Relaxed structures: Mo(110) on ZnO(10−10) (wurtzite structure)

The metal film is strained to fit the substrate, and the learned potential PET-MAD placed it. DFT then relaxed the substrate's upper half and the film's two nearest planes, with the rest of the film rigid.

The substrate's slab alone (30 O and 30 Zn atoms), relaxed in r2SCAN+rVV10:
60
Lattice="-6.4503 5.1955 0 -3.2252 -10.391 0 0 0 26.4272" pbc="T T F"
O -3.225 -8.405 5.5
O -6.45 -3.21 5.5
O -3.225 -3.21 5.5
O -6.45 1.986 5.5
O -3.225 1.986 5.5
Zn -3.228 -10.224 5.771
Zn -6.453 -5.029 5.771
Zn -3.228 -5.029 5.771
Zn -6.453 0.167 5.771
Zn -3.228 0.167 5.771
Zn -4.837 -7.808 6.318
Zn -8.062 -2.612 6.318
Zn -4.837 -2.612 6.318
Zn -1.612 -2.612 6.318
Zn -4.837 2.583 6.318
O -8.066 -5.841 6.381
O -4.84 -5.841 6.381
O -8.066 -0.645 6.381
O -4.84 -0.645 6.381
O -1.615 -0.645 6.381
O -4.838 -8.418 8.28
Zn -8.063 -5.194 8.28
Zn -4.838 -5.194 8.28
Zn -1.613 -5.194 8.28
O -8.063 -3.222 8.28
O -4.838 -3.222 8.28
O -1.613 -3.222 8.28
Zn -4.838 0.002 8.28
Zn -1.613 0.002 8.28
O -4.838 1.973 8.28
Zn -6.452 -7.773 9.129
Zn -3.226 -7.773 9.129
Zn -6.452 -2.578 9.129
Zn -3.226 -2.578 9.129
Zn -6.451 2.618 9.129
O -6.451 -5.808 9.18
O -3.226 -5.808 9.18
O -6.451 -0.612 9.18
O -3.226 -0.612 9.18
O -6.451 4.583 9.18
O -3.225 -8.404 11.044
O -6.45 -3.209 11.044
O -3.225 -3.209 11.044
O -6.45 1.987 11.044
O -3.225 1.987 11.044
Zn -3.226 -10.371 11.136
Zn -6.451 -5.175 11.136
Zn -3.226 -5.175 11.136
Zn -6.451 0.02 11.136
Zn -3.226 0.02 11.136
Zn -4.838 -7.594 11.658
Zn -8.063 -2.398 11.658
Zn -4.838 -2.398 11.658
Zn -1.613 -2.398 11.658
Zn -4.838 2.797 11.658
O -8.064 -5.774 11.955
O -4.838 -5.774 11.955
O -8.064 -0.579 11.955
O -4.838 -0.579 11.955
O -1.613 -0.579 11.955

The strained film alone (48 Mo atoms), relaxed in r2SCAN+rVV10:
48
Lattice="-6.4503 5.1955 0 -3.2252 -10.391 0 0 0 26.4272" pbc="T T F"
Mo -3.354 -10.181 14.18
Mo -5.235 -7.583 14.18
Mo -2.548 -7.583 14.18
Mo -7.117 -4.986 14.18
Mo -4.429 -4.986 14.18
Mo -1.742 -4.986 14.18
Mo -6.311 -2.388 14.18
Mo -3.623 -2.388 14.18
Mo -0.935 -2.388 14.18
Mo -5.504 0.21 14.18
Mo -2.817 0.21 14.18
Mo -4.698 2.807 14.18
Mo -4.293 -8.88 16.332
Mo -6.175 -6.282 16.332
Mo -3.487 -6.282 16.332
Mo -8.056 -3.685 16.332
Mo -5.368 -3.685 16.332
Mo -2.681 -3.685 16.332
Mo -7.25 -1.087 16.332
Mo -4.562 -1.087 16.332
Mo -1.875 -1.087 16.332
Mo -6.444 1.511 16.332
Mo -3.756 1.511 16.332
Mo -5.637 4.108 16.332
Mo -3.354 -10.182 18.581
Mo -5.236 -7.584 18.581
Mo -2.548 -7.584 18.581
Mo -7.117 -4.986 18.581
Mo -4.429 -4.986 18.581
Mo -1.742 -4.986 18.581
Mo -6.311 -2.389 18.581
Mo -3.623 -2.389 18.581
Mo -0.936 -2.389 18.581
Mo -5.505 0.209 18.581
Mo -2.817 0.209 18.581
Mo -4.698 2.807 18.581
Mo -4.295 -8.883 20.803
Mo -6.176 -6.285 20.803
Mo -3.489 -6.285 20.803
Mo -8.058 -3.688 20.803
Mo -5.37 -3.688 20.803
Mo -2.682 -3.688 20.803
Mo -7.252 -1.09 20.803
Mo -4.564 -1.09 20.803
Mo -1.876 -1.09 20.803
Mo -6.445 1.508 20.803
Mo -3.758 1.508 20.803
Mo -5.639 4.106 20.803
